Relaxed point defects in Sr14Sn3As12 (R3)

Each is one defect in a periodic cell, named by the atoms that it adds and removes. Nearby atoms may have rearranged, and its site needn't be the most stable one. Unless it was free, the lattice is the bulk crystal's, which may come from another functional.

One interstitial Sn atom (As24Sn7Sr28, charge +1, atomic moments summing to 0.5 μB), relaxed in r2SCAN+rVV10:
59
Lattice="-6.5291 -11.3087 0 -13.0582 0 0 0 -7.5392 -11.5115" pbc="T T T"
Sr -13.831 -12.112 -11.352
Sr -15.179 -17.224 -11.325
As -7.304 -13.585 -11.318
As -4.004 -10.848 -11.32
As -8.063 -9.407 -11.328
Sr -10.911 -15.689 -10.874
Sn -6.429 -11.259 -10.346
Sr -5.57 -8.098 -10.028
As -2.528 -7.094 -9.954
Sr -4.223 -13.743 -9.935
Sr -9.699 -12.075 -9.883
As -17.851 -16.921 -9.716
As -12.149 -10.058 -9.684
Sn -13.324 -14.914 -9.137
Sr -7.536 -15.515 -8.785
Sr -15.361 -10.088 -8.743
Sr -9.648 -8.325 -8.731
As -7.271 -6.117 -8.166
As -10.682 -14.522 -8.003
As -14.844 -13.157 -7.959
Sr -13.008 -7.536 -7.852
Sn -6.466 -11.297 -7.516
Sr -4.189 -6.214 -7.156
Sr -16.361 -15.904 -7.129
Sr -12.093 -11.855 -7.147
As -5.796 -13.773 -6.974
As -8.953 -10.7 -6.93
As -4.712 -9.429 -6.946
Sr -6.498 -3.801 -5.661
Sr -8.674 -13.433 -5.561
As -13.888 -9.85 -5.63
Sr -7.281 -8.303 -5.637
As -10.598 -7.152 -5.571
As -1.555 -5.666 -5.65
Sr -16.624 -12.152 -5.549
Sn -13.049 -7.543 -4.654
Sr -10.816 -10.018 -4.237
Sr -3.238 -8.367 -4.249
Sr -12.092 -4.341 -4.216
As -11.355 -13.141 -3.964
As -5.633 -6.237 -4
As -9.044 -3.385 -3.972
Sn -6.293 -11.54 -3.649
Sr -14.062 -11.844 -3.01
Sr -3.133 -4.547 -3.026
Sr -8.888 -6.413 -2.877
As -8.102 -9.71 -2.786
As -17.05 -10.834 -2.346
As -0.697 -2.442 -2.348
Sr -6.488 -3.81 -2.026
Sn -13.102 -7.533 -1.85
Sr -9.765 -12.138 -1.469
Sr -5.377 -8.058 -1.481
Sr -10.586 -2.589 -1.45
As -12.365 -9.991 -1.265
As -15.545 -6.92 -1.182
As -11.334 -5.704 -1.19
Sn -8.147 -9.012 -0.276
Sr -12.727 -0.228 -0.029

One interstitial Sn atom (As24Sn7Sr28, charge -1, atomic moments summing to 0.5 μB), relaxed in r2SCAN+rVV10:
59
Lattice="-6.5291 -11.3087 0 -13.0582 0 0 0 -7.5392 -11.5115" pbc="T T T"
As -7.413 -13.579 -11.47
As -4.168 -10.87 -11.472
As -8.147 -9.383 -11.462
Sr -15.222 -17.187 -11.434
Sr -10.16 -15.818 -11.407
Sr -13.625 -12.517 -11.093
Sn -6.576 -11.284 -10.443
Sr -5.589 -8.101 -10.061
Sr -4.226 -13.682 -10.029
Sr -9.766 -12.017 -10.03
As -17.879 -16.862 -9.816
As -2.553 -6.999 -9.816
As -12.143 -9.987 -9.709
Sn -13.114 -15.225 -9.367
Sr -15.35 -10.034 -9.109
Sr -7.52 -15.58 -8.979
Sr -9.721 -8.286 -8.878
As -10.685 -14.543 -8.333
As -14.736 -13.3 -8.152
As -7.298 -6.194 -8.195
Sr -13.092 -7.543 -7.897
Sn -6.529 -11.295 -7.622
Sr -16.359 -15.887 -7.297
Sr -4.146 -6.204 -7.264
Sr -12.14 -11.804 -7.221
As -4.692 -9.461 -7.213
As -5.813 -13.786 -7.147
As -9.009 -10.672 -7.033
Sr -8.905 -13.59 -6.041
Sr -13.072 -15.057 -5.81
Sr -7.25 -8.244 -5.815
Sr -16.72 -12.136 -5.65
As -13.969 -9.872 -5.711
As -10.613 -7.159 -5.704
As -1.576 -5.717 -5.639
Sn -13.077 -7.643 -4.688
Sr -12.008 -4.496 -4.409
Sr -10.597 -9.984 -4.288
Sr -3.359 -8.365 -4.315
As -11.356 -13.098 -4.122
As -5.645 -6.156 -4.101
As -9.064 -3.286 -4.07
Sn -6.287 -10.539 -3.696
Sn -7.084 -13.218 -3.461
Sr -14.085 -11.769 -3.114
Sr -8.809 -6.281 -3.089
Sr -2.997 -4.428 -2.999
As -17.013 -10.726 -2.296
As -8.24 -9.337 -2.244
Sr -6.494 -3.734 -2.141
Sn -13.081 -7.534 -1.876
Sr -9.926 -11.985 -1.479
Sr -5.526 -7.922 -1.504
Sr -10.788 -2.458 -1.52
As -11.267 -5.704 -1.362
As -12.34 -9.975 -1.31
As -15.547 -6.89 -1.25
As -1.154 -2.562 -1.074
Sr -6.531 -11.216 -0.107

One interstitial Sn atom (As24Sn7Sr28, charge -3, atomic moments summing to 0.5 μB), loosely relaxed in r2SCAN+rVV10:
59
Lattice="-6.5291 -11.3087 0 -13.0582 0 0 0 -7.5392 -11.5115" pbc="T T T"
Sr -15.26 -17.195 -11.462
As -8.08 -9.384 -11.457
As -7.303 -13.579 -11.435
Sr -13.795 -12.143 -11.446
As -3.995 -10.917 -11.45
Sn -6.421 -11.297 -10.406
Sr -9.703 -11.868 -10.177
Sr -5.59 -8.066 -10.075
Sr -17.184 -13.764 -10.015
As -2.494 -7.104 -9.882
As -17.911 -16.869 -9.831
As -12.225 -9.945 -9.84
Sn -13.507 -15.199 -9.455
Sn -10.87 -14.491 -8.929
Sr -15.381 -10.08 -8.828
Sr -9.749 -8.251 -8.837
Sr -7.635 -15.457 -8.712
As -14.812 -13.161 -8.086
As -7.377 -6.251 -8.136
Sr -13.089 -7.505 -7.832
Sn -6.518 -11.32 -7.551
Sr -4.241 -6.366 -7.397
Sr -12.051 -11.857 -7.288
Sr -16.386 -15.903 -7.231
As -9.128 -10.604 -7.058
As -5.739 -13.85 -6.953
As -4.703 -9.429 -7.007
As -9.989 -15.015 -6.546
Sr -13.014 -15.108 -5.856
As -1.618 -5.698 -5.762
Sr -16.622 -12.134 -5.677
As -13.846 -9.906 -5.671
Sr -7.324 -8.389 -5.675
As -10.561 -7.13 -5.644
Sr -8.408 -12.967 -5.315
Sn -13.025 -7.573 -4.642
Sr -3.228 -8.296 -4.362
Sr -10.789 -9.964 -4.254
Sr -12.153 -4.39 -4.323
As -9.038 -3.288 -4.052
As -5.742 -6.246 -4.036
As -11.391 -13.042 -3.927
Sn -6.312 -11.226 -3.59
Sr -3.2 -4.499 -3.387
Sr -14.058 -11.778 -3.088
Sr -8.839 -6.249 -3.108
As -8.148 -9.509 -2.495
As -17.045 -10.716 -2.408
As -0.678 -2.331 -2.415
Sr -6.478 -3.745 -2.111
Sn -13.024 -7.577 -1.811
Sr -10.682 -2.43 -1.557
Sr -9.785 -12.141 -1.458
Sr -5.549 -8.014 -1.502
As -15.566 -6.86 -1.416
As -11.246 -5.684 -1.291
As -12.304 -10.064 -1.231
Sr -9.914 -8.438 -0.119
Sr -19.564 -11.302 -0.039

One interstitial Sn atom (As24Sn7Sr28, charge -5, atomic moments summing to 0.4 μB), loosely relaxed in r2SCAN+rVV10:
59
Lattice="-6.5291 -11.3087 0 -13.0582 0 0 0 -7.5392 -11.5115" pbc="T T T"
Sr -15.265 -17.196 -11.472
Sr -13.793 -12.154 -11.458
As -3.947 -10.943 -11.474
As -8.111 -9.321 -11.473
As -7.3 -13.602 -11.416
Sn -6.383 -11.307 -10.347
Sr -9.653 -11.832 -10.139
Sr -5.596 -8.089 -10.082
Sr -17.19 -13.792 -10
As -12.255 -9.941 -9.883
As -2.476 -7.096 -9.896
As -17.909 -16.9 -9.833
Sn -13.503 -15.192 -9.471
Sn -10.866 -14.473 -8.952
Sr -15.392 -10.08 -8.855
Sr -9.765 -8.254 -8.874
Sr -7.607 -15.476 -8.698
As -7.356 -6.252 -8.158
As -14.82 -13.162 -8.097
Sr -13.067 -7.542 -7.798
Sn -6.529 -11.336 -7.451
Sr -4.224 -6.364 -7.419
Sr -12.081 -11.839 -7.307
Sr -16.354 -15.934 -7.227
As -9.351 -10.515 -7.025
As -4.659 -9.382 -7.035
As -5.656 -13.972 -6.943
As -9.981 -15.019 -6.564
Sr -12.998 -15.094 -5.841
As -1.617 -5.735 -5.754
Sr -16.616 -12.152 -5.686
Sr -7.335 -8.42 -5.701
As -13.859 -9.913 -5.645
As -10.586 -7.089 -5.592
Sr -8.407 -12.915 -5.39
Sn -13.045 -7.582 -4.576
Sr -3.254 -8.306 -4.378
Sr -10.807 -9.968 -4.28
Sr -12.156 -4.383 -4.343
As -5.77 -6.242 -4.044
As -9.007 -3.265 -4.045
As -11.397 -13.055 -3.925
Sn -6.306 -11.213 -3.63
Sr -3.207 -4.498 -3.403
Sr -14.049 -11.783 -3.054
Sr -8.835 -6.221 -3.105
As -8.149 -9.513 -2.518
As -0.688 -2.32 -2.458
As -17.058 -10.709 -2.407
Sr -6.481 -3.733 -2.043
Sn -13.011 -7.566 -1.718
Sr -10.683 -2.424 -1.564
Sr -9.779 -12.152 -1.481
Sr -5.559 -8.004 -1.509
As -15.626 -6.862 -1.428
As -11.19 -5.627 -1.266
As -12.267 -10.104 -1.215
Sr -6.505 -11.304 -0.066
Sr -9.89 -8.441 -0.133

One interstitial As atom (As25Sn6Sr28, charge +1), relaxed in r2SCAN+rVV10:
59
Lattice="-6.5291 -11.3087 0 -13.0582 0 0 0 -7.5392 -11.5115" pbc="T T T"
As -4.094 -10.885 -11.458
Sr -0.03 -7.533 -11.459
Sr -15.255 -17.217 -11.36
Sr -10.085 -15.926 -11.41
As -7.388 -13.598 -11.355
Sr -13.838 -12.121 -11.403
As -8.096 -9.405 -11.387
Sn -6.506 -11.286 -10.42
Sr -9.785 -11.968 -10.06
Sr -4.221 -13.731 -10.01
Sr -5.588 -8.066 -10.003
As -17.961 -16.863 -9.775
As -12.228 -9.972 -9.769
As -2.564 -7.039 -9.747
Sn -13.248 -15.123 -9.408
Sr -15.417 -10.064 -8.814
Sr -9.733 -8.283 -8.785
Sr -7.611 -15.483 -8.683
As -10.787 -14.444 -8.447
As -7.364 -6.165 -8.161
As -14.786 -13.26 -8.148
Sr -13.1 -7.539 -7.817
Sn -6.489 -11.252 -7.616
Sr -16.491 -15.894 -7.265
Sr -12.139 -11.843 -7.245
Sr -4.251 -6.241 -7.176
As -5.761 -13.71 -7.013
As -9.002 -10.69 -7.046
As -4.743 -9.423 -6.989
As -10.423 -14.73 -6.021
Sr -6.837 -3.963 -5.795
Sr -16.641 -12.099 -5.613
As -13.906 -9.899 -5.626
Sr -7.323 -8.401 -5.602
As -10.606 -7.13 -5.627
As -1.533 -5.709 -5.582
Sr -8.197 -13.01 -5.263
Sn -13.042 -7.606 -4.614
Sr -10.733 -9.944 -4.287
As -11.355 -13.139 -4.244
Sr -3.274 -8.33 -4.231
Sr -12.091 -4.384 -4.169
As -5.741 -6.273 -3.967
As -9.131 -3.278 -3.94
Sn -6.337 -11.176 -3.461
Sr -3.147 -4.572 -3.165
Sr -14.126 -11.81 -3.053
Sr -8.889 -6.325 -3.009
As -8.212 -9.495 -2.387
As -17.048 -10.726 -2.31
As -0.708 -2.323 -2.331
Sr -6.55 -3.831 -2.099
Sn -13.065 -7.583 -1.786
Sr -9.804 -12.101 -1.441
Sr -5.592 -8.054 -1.4
Sr -10.733 -2.41 -1.41
As -12.314 -10.069 -1.27
As -15.551 -6.909 -1.245
As -11.298 -5.738 -1.204

One interstitial As atom (As25Sn6Sr28, charge +3), relaxed in r2SCAN+rVV10:
59
Lattice="-6.5291 -11.3087 0 -13.0582 0 0 0 -7.5392 -11.5115" pbc="T T T"
As -4.077 -10.882 -11.455
Sr -15.251 -17.255 -11.4
Sr -10.07 -15.919 -11.415
As -7.392 -13.589 -11.364
Sr -13.826 -12.107 -11.397
As -8.085 -9.392 -11.379
Sr -13.082 -7.545 -11.448
Sn -6.489 -11.283 -10.423
Sr -4.221 -13.728 -10.01
Sr -9.75 -11.932 -10.042
Sr -5.582 -8.062 -10.013
As -17.946 -16.869 -9.807
As -12.222 -9.974 -9.774
As -2.566 -7.032 -9.772
Sn -13.265 -15.084 -9.314
Sr -15.43 -10.05 -8.807
Sr -9.718 -8.291 -8.773
Sr -7.58 -15.513 -8.718
As -10.745 -14.411 -8.455
As -7.338 -6.119 -8.171
As -14.785 -13.28 -8.093
Sr -13.088 -7.544 -7.828
Sn -6.493 -11.25 -7.617
Sr -16.533 -15.907 -7.292
Sr -12.135 -11.828 -7.25
Sr -4.224 -6.291 -7.196
As -5.756 -13.714 -7.043
As -9.001 -10.706 -7.03
As -4.759 -9.42 -6.973
As -10.526 -14.771 -6.058
Sr -6.94 -3.979 -5.749
Sr -16.672 -12.102 -5.602
As -13.89 -9.872 -5.635
Sr -7.329 -8.417 -5.567
As -10.601 -7.111 -5.612
As -1.543 -5.656 -5.598
Sr -8.204 -13.101 -5.325
Sn -13.039 -7.569 -4.632
As -11.347 -13.174 -4.295
Sr -10.723 -9.944 -4.32
Sr -3.261 -8.317 -4.246
Sr -12.071 -4.381 -4.166
As -5.712 -6.25 -3.968
As -9.137 -3.256 -3.894
Sn -6.392 -11.253 -3.42
Sr -14.129 -11.796 -3.073
Sr -3.139 -4.573 -3.11
Sr -8.899 -6.308 -2.981
As -17.091 -10.728 -2.361
As -8.195 -9.493 -2.433
As -0.729 -2.342 -2.322
Sr -6.543 -3.809 -2.087
Sn -13.046 -7.574 -1.812
Sr -9.804 -12.084 -1.435
Sr -5.59 -8.072 -1.383
Sr -10.725 -2.404 -1.382
As -12.31 -10.047 -1.286
As -15.521 -6.942 -1.202
As -11.31 -5.738 -1.163

One interstitial As atom (As25Sn6Sr28, charge -1), loosely relaxed in r2SCAN+rVV10:
59
Lattice="-6.5291 -11.3087 0 -13.0582 0 0 0 -7.5392 -11.5115" pbc="T T T"
Sr -15.296 -17.211 -11.395
Sr -13.825 -12.139 -11.371
Sr -13.07 -7.537 -11.449
As -7.339 -13.597 -11.335
As -4.06 -10.905 -11.321
As -8.096 -9.414 -11.335
Sn -6.481 -11.307 -10.34
Sr -9.773 -11.969 -10.118
Sr -5.598 -8.06 -9.981
Sr -17.239 -13.765 -9.942
As -2.542 -7.073 -9.758
As -17.942 -16.857 -9.744
As -12.21 -9.972 -9.749
Sn -13.485 -15.17 -9.463
As -10.943 -14.534 -9.069
Sr -9.736 -8.268 -8.763
Sr -15.362 -10.081 -8.729
Sr -7.738 -15.433 -8.631
As -7.356 -6.19 -8.085
As -14.771 -13.217 -8.03
Sr -13.088 -7.493 -7.791
Sn -6.513 -11.297 -7.526
Sr -16.428 -15.893 -7.175
Sr -11.98 -11.988 -7.22
Sr -4.247 -6.264 -7.247
As -9.013 -10.662 -7.013
As -4.755 -9.452 -6.957
As -5.791 -13.744 -6.929
As -10.281 -14.703 -6.762
Sr -6.604 -3.809 -5.731
Sr -16.631 -12.117 -5.576
As -13.854 -9.903 -5.641
Sr -7.33 -8.378 -5.591
As -10.608 -7.139 -5.589
As -1.579 -5.672 -5.624
Sr -8.428 -13.071 -5.24
Sn -13.058 -7.576 -4.588
Sr -3.262 -8.304 -4.264
Sr -10.811 -9.985 -4.185
Sr -12.124 -4.369 -4.189
As -5.739 -6.244 -3.968
As -9.096 -3.293 -3.954
As -11.397 -13.084 -3.834
Sn -6.376 -11.248 -3.501
Sr -3.21 -4.522 -3.208
Sr -14.068 -11.792 -3.035
Sr -8.865 -6.266 -3.032
As -17.078 -10.729 -2.355
As -8.183 -9.506 -2.417
As -0.707 -2.346 -2.314
Sr -6.513 -3.756 -2.026
Sn -13.082 -7.558 -1.75
Sr -9.817 -12.14 -1.376
Sr -5.58 -8.034 -1.419
Sr -10.708 -2.41 -1.442
As -15.597 -6.884 -1.314
As -12.36 -10.021 -1.188
As -11.295 -5.706 -1.241
Sr -9.967 -8.441 -0.05

One interstitial As atom (As25Sn6Sr28, charge -3), loosely relaxed in r2SCAN+rVV10:
59
Lattice="-6.5291 -11.3087 0 -13.0582 0 0 0 -7.5392 -11.5115" pbc="T T T"
Sr -15.186 -17.235 -11.407
Sr -10.117 -15.891 -11.371
As -7.363 -13.591 -11.374
As -8.11 -9.464 -11.369
As -4.146 -10.914 -11.339
Sr -13.762 -12.316 -11.25
Sn -6.523 -11.347 -10.099
Sr -4.175 -13.787 -10.019
Sr -9.779 -12.057 -10.035
Sr -5.557 -8.135 -10.047
As -17.868 -16.988 -9.875
As -12.255 -10.003 -9.763
As -2.5 -7.067 -9.84
Sn -13.107 -15.105 -9.394
Sr -7.469 -15.631 -8.96
Sr -9.761 -8.355 -8.908
Sr -15.412 -10.08 -8.848
As -10.66 -14.557 -8.309
As -7.275 -6.154 -8.255
As -14.735 -13.287 -8.122
Sr -13.069 -7.565 -7.858
Sr -16.37 -15.952 -7.299
As -5.672 -14.043 -7.26
Sr -4.135 -6.21 -7.304
Sr -12.142 -11.803 -7.244
As -4.675 -9.293 -7.166
Sn -6.547 -11.345 -7.091
As -9.215 -10.645 -7.045
Sr -8.896 -13.545 -5.979
Sr -7.3 -8.181 -5.875
Sr -13.077 -15.083 -5.781
Sr -16.834 -12.258 -5.582
As -13.895 -9.865 -5.631
As -10.628 -7.117 -5.63
As -1.614 -5.688 -5.616
Sn -13.075 -7.577 -4.622
Sr -3.381 -8.404 -4.366
Sr -10.651 -10.009 -4.29
Sr -12.132 -4.331 -4.333
As -11.346 -13.176 -4.048
As -5.712 -6.179 -4.034
As -9.023 -3.307 -4.005
As -6.771 -12.918 -3.934
Sn -6.249 -10.405 -3.745
Sr -14.071 -11.809 -3.086
Sr -8.846 -6.298 -3.042
Sr -3.131 -4.54 -3.031
As -16.988 -10.73 -2.3
As -8.263 -9.403 -2.231
Sr -6.533 -3.766 -1.944
Sn -13.049 -7.554 -1.801
As -13.902 -2.647 -1.789
Sr -10.775 -2.455 -1.56
Sr -9.813 -12.156 -1.494
Sr -5.54 -7.981 -1.438
As -12.293 -10.028 -1.289
As -11.245 -5.729 -1.256
As -15.554 -6.935 -1.244
Sr -6.526 -11.353 -0.134

One interstitial As atom (As25Sn6Sr28, charge +2, atomic moments summing to 0.5 μB), relaxed in r2SCAN+rVV10:
59
Lattice="-6.5291 -11.3087 0 -13.0582 0 0 0 -7.5392 -11.5115" pbc="T T T"
As -4.088 -10.885 -11.457
Sr -15.258 -17.243 -11.378
Sr -10.07 -15.924 -11.42
As -7.391 -13.594 -11.358
Sr -13.835 -12.103 -11.404
As -8.092 -9.401 -11.384
Sr -0.028 -7.535 -11.45
Sn -6.498 -11.285 -10.421
Sr -9.768 -11.949 -10.053
Sr -4.221 -13.729 -10.006
Sr -5.589 -8.065 -10.008
As -17.951 -16.862 -9.79
As -12.222 -9.971 -9.774
As -2.569 -7.035 -9.761
Sn -13.26 -15.108 -9.355
Sr -15.42 -10.057 -8.814
Sr -9.727 -8.28 -8.783
Sr -7.59 -15.5 -8.7
As -10.763 -14.428 -8.451
As -7.346 -6.14 -8.155
As -14.783 -13.273 -8.12
Sr -13.095 -7.539 -7.827
Sn -6.492 -11.254 -7.617
Sr -16.513 -15.902 -7.272
Sr -12.136 -11.828 -7.251
Sr -4.23 -6.278 -7.185
As -5.76 -13.713 -7.021
As -9.002 -10.695 -7.042
As -4.752 -9.424 -6.983
As -10.469 -14.752 -6.044
Sr -6.891 -3.964 -5.764
Sr -16.651 -12.101 -5.605
As -13.9 -9.889 -5.628
Sr -7.331 -8.408 -5.587
As -10.608 -7.123 -5.623
As -1.539 -5.684 -5.59
Sr -8.201 -13.047 -5.287
Sn -13.043 -7.589 -4.626
As -11.35 -13.156 -4.269
Sr -10.726 -9.94 -4.3
Sr -3.267 -8.322 -4.24
Sr -12.085 -4.379 -4.172
As -5.725 -6.261 -3.969
As -9.135 -3.273 -3.923
Sn -6.36 -11.212 -3.437
Sr -14.132 -11.809 -3.061
Sr -3.144 -4.573 -3.138
Sr -8.899 -6.317 -3.001
As -8.203 -9.492 -2.408
As -17.067 -10.724 -2.33
As -0.716 -2.334 -2.327
Sr -6.551 -3.822 -2.095
Sn -13.054 -7.579 -1.803
Sr -9.8 -12.095 -1.439
Sr -5.594 -8.062 -1.39
Sr -10.726 -2.407 -1.408
As -12.314 -10.059 -1.275
As -15.535 -6.927 -1.218
As -11.306 -5.738 -1.181

One interstitial As atom (As25Sn6Sr28, charge -2, atomic moments summing to 0.5 μB), relaxed in r2SCAN+rVV10:
59
Lattice="-6.5291 -11.3087 0 -13.0582 0 0 0 -7.5392 -11.5115" pbc="T T T"
Sr -15.202 -17.212 -11.393
Sr -10.13 -15.883 -11.367
As -7.384 -13.595 -11.412
As -4.152 -10.905 -11.391
As -8.13 -9.443 -11.42
Sr -13.723 -12.36 -11.202
Sn -6.55 -11.319 -10.306
Sr -4.2 -13.754 -10.006
Sr -9.793 -12.043 -10.044
Sr -5.563 -8.126 -10.044
As -17.875 -16.932 -9.824
As -2.516 -7.059 -9.818
As -12.221 -9.997 -9.714
Sn -13.105 -15.128 -9.378
Sr -7.502 -15.617 -8.932
Sr -15.392 -10.072 -8.883
Sr -9.749 -8.334 -8.876
As -10.662 -14.555 -8.291
As -7.285 -6.162 -8.227
As -14.739 -13.283 -8.125
Sr -13.078 -7.555 -7.848
Sn -6.523 -11.319 -7.439
Sr -16.368 -15.92 -7.266
Sr -4.141 -6.216 -7.275
As -5.748 -13.921 -7.19
Sr -12.131 -11.813 -7.215
As -4.677 -9.37 -7.144
As -9.097 -10.658 -7.013
Sr -8.863 -13.539 -5.963
Sr -13.067 -15.084 -5.796
Sr -7.281 -8.224 -5.839
As -10.609 -7.15 -5.653
Sr -16.812 -12.22 -5.573
As -13.929 -9.881 -5.644
As -1.599 -5.676 -5.627
Sn -13.076 -7.603 -4.64
Sr -10.645 -10.005 -4.272
Sr -3.362 -8.391 -4.333
Sr -12.091 -4.414 -4.313
As -11.343 -13.151 -4.066
As -5.684 -6.194 -4.052
As -9.031 -3.317 -4.036
As -6.787 -13.078 -3.803
Sn -6.275 -10.514 -3.728
Sr -14.077 -11.803 -3.081
Sr -8.838 -6.309 -3.062
Sr -3.083 -4.505 -3.021
As -17.014 -10.725 -2.284
As -8.239 -9.423 -2.238
Sr -6.523 -3.77 -2.061
Sn -13.061 -7.55 -1.815
As -0.9 -2.62 -1.621
Sr -10.817 -2.456 -1.584
Sr -9.843 -12.118 -1.486
Sr -5.534 -7.98 -1.445
As -12.307 -10.016 -1.282
As -11.24 -5.733 -1.27
As -15.559 -6.923 -1.237
Sr -6.518 -11.322 -0.093

Sr in place of one Sn atom (As24Sn5Sr29, charge -2), loosely relaxed in r2SCAN+rVV10:
58
Lattice="-6.5291 -11.3087 0 -13.0582 0 0 0 -7.5392 -11.5115" pbc="T T T"
Sr -15.361 -17.295 -11.4
Sr -10.004 -15.955 -11.378
Sr -13.836 -11.983 -11.413
As -7.336 -13.62 -11.344
As -4.09 -10.862 -11.331
As -8.123 -9.459 -11.312
Sn -6.513 -11.32 -10.325
Sr -9.817 -12.097 -10.068
Sr -5.567 -8.07 -10.062
Sr -4.194 -13.762 -10.045
As -12.212 -9.946 -9.754
As -17.926 -16.922 -9.737
As -2.503 -7.068 -9.732
Sn -13.052 -15.052 -9.426
Sr -7.53 -15.553 -8.761
Sr -15.411 -10.05 -8.745
Sr -9.702 -8.322 -8.744
As -10.619 -14.554 -8.208
As -14.718 -13.235 -8.182
As -7.288 -6.113 -8.226
Sr -13.059 -7.532 -7.793
Sn -6.532 -11.314 -7.497
Sr -16.35 -15.883 -7.241
Sr -12.102 -11.826 -7.233
Sr -4.185 -6.213 -7.223
As -5.783 -13.764 -6.955
As -4.783 -9.443 -6.963
As -9.028 -10.721 -6.944
Sr -13.062 -15.075 -5.815
As -13.919 -9.844 -5.69
As -10.608 -7.129 -5.668
As -1.571 -5.617 -5.67
Sr -8.7 -13.503 -5.612
Sr -16.608 -12.092 -5.601
Sr -7.343 -8.336 -5.619
Sn -13.064 -7.535 -4.546
Sr -10.772 -9.97 -4.199
Sr -3.253 -8.299 -4.215
Sr -12.089 -4.344 -4.206
As -11.355 -13.171 -4.067
As -5.724 -6.197 -4.08
As -9.026 -3.251 -4.057
Sn -6.528 -11.307 -3.633
Sr -13.999 -11.767 -3.055
Sr -8.932 -6.243 -3.028
Sr -3.187 -4.618 -3.035
As -17.154 -10.748 -2.43
As -8.221 -9.491 -2.415
As -0.741 -2.37 -2.43
Sr -6.533 -3.766 -2.061
Sr -9.821 -12.178 -1.5
Sr -5.642 -8.032 -1.491
Sr -10.653 -2.402 -1.482
Sr -13.063 -7.548 -1.396
As -12.18 -10.273 -1.175
As -15.868 -6.937 -1.165
As -11.143 -5.415 -1.18
Sr -0.003 -0.003 -0.005

Sr in place of one As atom (As23Sn6Sr29, charge +1), relaxed in r2SCAN+rVV10:
58
Lattice="-6.5291 -11.3087 0 -13.0582 0 0 0 -7.5392 -11.5115" pbc="T T T"
Sr -13.41 -12.336 -11.457
Sr -0.104 -7.612 -11.5
Sr -15.128 -17.308 -11.35
As -4.163 -10.849 -11.383
As -8.117 -9.413 -11.262
Sr -10.552 -16.011 -11.187
Sn -6.574 -11.494 -10.433
Sr -17.061 -13.68 -10.101
Sr -5.61 -8.235 -9.965
As -18.096 -16.703 -9.943
As -12.204 -9.968 -9.761
As -2.595 -7.063 -9.753
Sr -9.731 -11.871 -9.716
Sn -13.101 -15.076 -9.266
Sr -15.399 -10.114 -8.885
Sr -9.731 -8.246 -8.72
Sr -7.668 -15.701 -8.454
As -14.701 -13.203 -8.186
As -10.604 -14.518 -8.096
As -7.328 -6.121 -8.088
Sr -13.147 -7.619 -7.848
Sn -6.579 -11.215 -7.609
Sr -16.41 -15.767 -7.303
Sr -4.231 -6.248 -7.257
Sr -12.134 -11.813 -7.155
As -5.863 -13.69 -7.048
As -4.756 -9.403 -6.981
As -9.03 -10.584 -6.835
As -10.782 -7.079 -5.852
Sr -16.68 -12.045 -5.694
As -13.939 -9.793 -5.722
Sr -6.511 -3.807 -5.724
Sr -8.745 -13.377 -5.553
As -1.688 -5.649 -5.539
Sr -7.229 -8.449 -5.438
Sn -13.068 -7.511 -4.581
Sr -12.22 -4.141 -4.398
Sr -3.2 -8.273 -4.282
Sr -10.757 -9.903 -4.166
As -9.127 -3.213 -4.214
As -11.399 -13.086 -4.043
Sn -6.538 -11.399 -3.577
As -5.909 -6.183 -3.584
Sr -9.11 -6.144 -3.559
Sr -14.114 -11.703 -3.23
Sr -3.253 -4.548 -2.849
As -17.063 -10.928 -2.596
As -8.174 -9.46 -2.281
As -0.758 -2.441 -2.319
Sr -6.687 -3.474 -2.095
Sn -12.97 -7.53 -1.7
Sr -5.176 -8.507 -1.554
Sr -9.883 -12.112 -1.452
Sr -10.59 -2.508 -1.441
As -12.42 -10.152 -1.3
As -15.574 -7.035 -1.237
As -10.251 -5.568 -0.889
Sr -7.593 -6.776 -0.611

Sr in place of one As atom (As23Sn6Sr29, charge +3), loosely relaxed in r2SCAN+rVV10:
58
Lattice="-6.5291 -11.3087 0 -13.0582 0 0 0 -7.5392 -11.5115" pbc="T T T"
Sr -15.269 -17.152 -11.472
As -7.34 -13.618 -11.468
Sr -10.057 -15.917 -11.356
Sr -13.807 -12.163 -11.361
As -4.119 -10.898 -11.414
As -8.057 -9.422 -11.432
Sr -9.844 -12.259 -10.263
Sn -6.562 -11.32 -10.289
Sr -4.304 -13.769 -10.097
Sr -5.564 -8.111 -9.982
As -17.891 -16.919 -9.831
As -2.478 -7.111 -9.815
As -11.942 -10.106 -9.472
Sn -13.004 -15.092 -9.401
Sr -9.602 -8.047 -9.065
Sr -7.502 -15.559 -8.867
Sr -15.489 -10.104 -8.826
As -14.914 -13.37 -8.374
As -7.206 -6.1 -8.155
As -10.551 -14.405 -8.09
Sr -13.051 -7.589 -7.883
Sn -6.744 -11.232 -7.403
Sr -4.066 -6.201 -7.267
Sr -16.349 -15.901 -7.241
Sr -12.657 -12.158 -7.184
As -5.801 -13.726 -7.08
As -4.772 -9.455 -7.012
Sr -10.14 -10.495 -6.644
As -10.401 -7.429 -5.789
Sr -6.444 -3.887 -5.756
Sr -8.509 -13.697 -5.568
Sr -16.715 -12.112 -5.649
As -13.825 -9.843 -5.637
Sr -7.131 -8.199 -5.586
As -1.45 -5.654 -5.628
Sn -12.96 -7.54 -4.676
Sr -3.219 -8.342 -4.303
As -11.22 -12.862 -4.242
Sr -12.019 -4.292 -4.228
As -8.987 -3.305 -4.084
As -5.556 -6.17 -4.012
Sn -6.587 -11.347 -3.636
Sr -11.008 -9.779 -3.618
Sr -14.092 -11.815 -3.069
Sr -8.791 -6.297 -3.06
Sr -3.108 -4.536 -2.997
As -17.181 -10.781 -2.504
As -8.183 -9.476 -2.412
As -0.689 -2.406 -2.351
Sr -6.479 -3.754 -2.031
Sn -13.04 -7.55 -1.77
Sr -9.761 -12.164 -1.455
Sr -5.556 -8.097 -1.516
Sr -10.612 -2.431 -1.533
As -15.506 -6.92 -1.298
As -11.263 -5.708 -1.341
As -12.424 -10.016 -1.041
Sr -13.001 -0.066 -0.039
